Relaxed structures: Cmcm InVO4(010) on P63/mmc MoS2(0001)

1 cell of InVO4(010) on 4 of MoS2(0001), with [100] along [1-100]; the film is strained by −4.1% and −4.4% in the plane and +4.9% along its normal. The learned potential PET-MAD placed the film on the substrate, for up to three pairs of terminations. DFT then relaxed up to 6 Å on each side of the interface, with the rest of the substrate held and the rest of the film rigid, and the same atoms of each slab alone.

The interface (10 In, 16 Mo, 40 O, 32 S and 10 V atoms), relaxed in r2SCAN+rVV10:
108
Lattice="0 5.4989 0 -6.3495 0 0 0 0 60.48" pbc="T T F"
S -4.763 0.918 7.15
S -1.589 0.918 7.15
S -3.176 3.667 7.15
S -0.001 3.667 7.15
Mo -3.177 1.833 8.706
Mo -0.002 1.833 8.706
Mo -4.764 4.583 8.706
Mo -1.59 4.583 8.706
S -4.764 0.918 10.262
S -1.589 0.918 10.262
S -3.177 3.668 10.262
S -0.002 3.668 10.262
S -3.175 1.833 13.311
S 0 1.833 13.311
S -4.762 4.582 13.311
S -1.587 4.582 13.311
Mo -4.762 0.916 14.867
Mo -1.587 0.916 14.867
Mo -3.175 3.666 14.867
Mo 0 3.666 14.867
S -3.175 1.833 16.423
S 0 1.833 16.423
S -4.762 4.582 16.423
S -1.587 4.582 16.423
S -4.762 0.916 19.512
S -1.587 0.916 19.512
S -3.175 3.666 19.512
S 0 3.666 19.512
Mo -3.175 1.833 21.068
Mo 0 1.833 21.068
Mo -4.762 4.582 21.068
Mo -1.587 4.582 21.068
S -4.762 0.916 22.624
S -1.587 0.916 22.624
S -3.175 3.666 22.624
S 0 3.666 22.624
S -3.178 1.829 25.694
S -0.002 1.831 25.699
S -4.769 4.59 25.693
S -1.592 4.589 25.688
Mo -3.177 3.667 27.235
Mo -0.009 3.667 27.245
Mo -4.765 0.92 27.26
Mo -1.59 0.918 27.256
S -0.004 1.845 28.811
S -3.173 1.85 28.804
S -4.761 4.568 28.792
S -1.604 4.577 28.799
O -0.117 5.434 31.27
O -3.778 0.448 31.479
V -5.127 5.113 32.087
O -5.077 3.308 32.601
In -3.542 1.939 33.081
O -1.968 3.441 33.358
O -1.867 0.768 33.537
In -0.299 2.172 33.471
O -5.271 0.604 33.556
V -1.925 4.816 34.524
O -3.8 2.188 35.271
O -0.589 4.787 35.496
O -3.261 4.873 35.488
O -0.17 2.159 35.577
V -5.05 2.124 36.347
O -4.993 0.741 37.436
O -5.013 3.497 37.436
In -0.24 4.867 37.649
In -3.416 4.869 37.65
O -1.817 0.739 37.864
O -1.84 3.497 37.863
V -1.83 2.118 38.96
O -6.341 4.821 39.798
O -3.665 4.911 39.799
O -3.166 2.069 39.933
O -0.495 2.167 39.933
V -5.003 4.868 40.768
O -5.013 0.748 41.866
O -4.993 3.49 41.866
In -3.416 2.12 42.081
In -0.24 2.117 42.079
O -1.84 0.748 42.294
O -1.817 3.488 42.294
V -1.83 4.867 43.39
O -6.341 2.071 44.228
O -3.665 2.162 44.23
O -3.166 4.819 44.364
O -0.495 4.916 44.363
V -5.003 2.119 45.199
O -4.993 0.741 46.296
O -5.013 3.497 46.296
In -3.416 4.869 46.511
In -0.24 4.867 46.51
O -1.817 0.739 46.725
O -1.84 3.497 46.724
V -1.829 2.119 47.801
O -3.198 2.112 48.724
O -0.461 2.128 48.725
O -6.337 4.868 48.69
O -3.668 4.862 48.69
V -5.003 4.859 49.666
O -5.004 0.771 50.755
O -5.006 3.446 50.753
In -3.378 2.111 50.854
In -0.283 2.104 50.856
O -1.835 0.782 51.206
O -1.826 3.409 51.276
V -1.84 4.874 52.414
O -3.188 4.891 53.291
O -0.512 4.91 53.32

The strained slab of Cmcm InVO4(010) alone (10 In, 40 O and 10 V atoms), relaxed in r2SCAN+rVV10:
60
Lattice="0 5.4989 0 -6.3495 0 0 0 0 35.84" pbc="T T F"
O -6.349 5.338 6.803
O -3.728 0.454 7.176
V -5.09 5.123 7.751
O -5.041 3.337 8.337
In -3.54 1.937 8.795
O -1.968 3.47 9.088
O -5.318 0.646 9.197
In -0.29 2.236 9.214
O -1.85 0.796 9.264
V -1.914 4.845 10.249
O -3.808 2.186 10.988
O -0.577 4.797 11.222
O -3.25 4.893 11.216
O -0.169 2.163 11.318
V -5.044 2.128 12.077
O -4.982 0.745 13.166
O -5.003 3.502 13.166
In -3.405 4.874 13.38
In -0.229 4.872 13.379
O -1.806 0.743 13.594
O -1.83 3.502 13.593
V -1.82 2.123 14.69
O -6.33 4.825 15.528
O -3.654 4.916 15.529
O -3.155 2.074 15.663
O -0.484 2.172 15.663
V -4.993 4.873 16.498
O -5.003 0.752 17.596
O -4.982 3.495 17.596
In -3.405 2.125 17.811
In -0.229 2.122 17.809
O -1.83 0.753 18.024
O -1.806 3.493 18.024
V -1.82 4.872 19.12
O -6.33 2.076 19.958
O -3.654 2.166 19.959
O -3.155 4.823 20.094
O -0.484 4.921 20.093
V -4.993 2.124 20.928
O -4.982 0.745 22.026
O -5.003 3.502 22.026
In -3.405 4.874 22.241
In -0.229 4.872 22.24
O -1.806 0.743 22.454
O -1.83 3.502 22.454
V -1.819 2.123 23.531
O -6.327 4.873 24.419
O -3.657 4.867 24.42
O -3.188 2.117 24.454
O -0.45 2.133 24.454
V -4.993 4.864 25.396
O -4.993 0.776 26.485
O -4.995 3.451 26.483
In -3.367 2.115 26.584
In -0.273 2.109 26.585
O -1.824 0.787 26.936
O -1.816 3.414 27.006
V -1.83 4.878 28.144
O -3.178 4.896 29.021
O -0.501 4.914 29.049
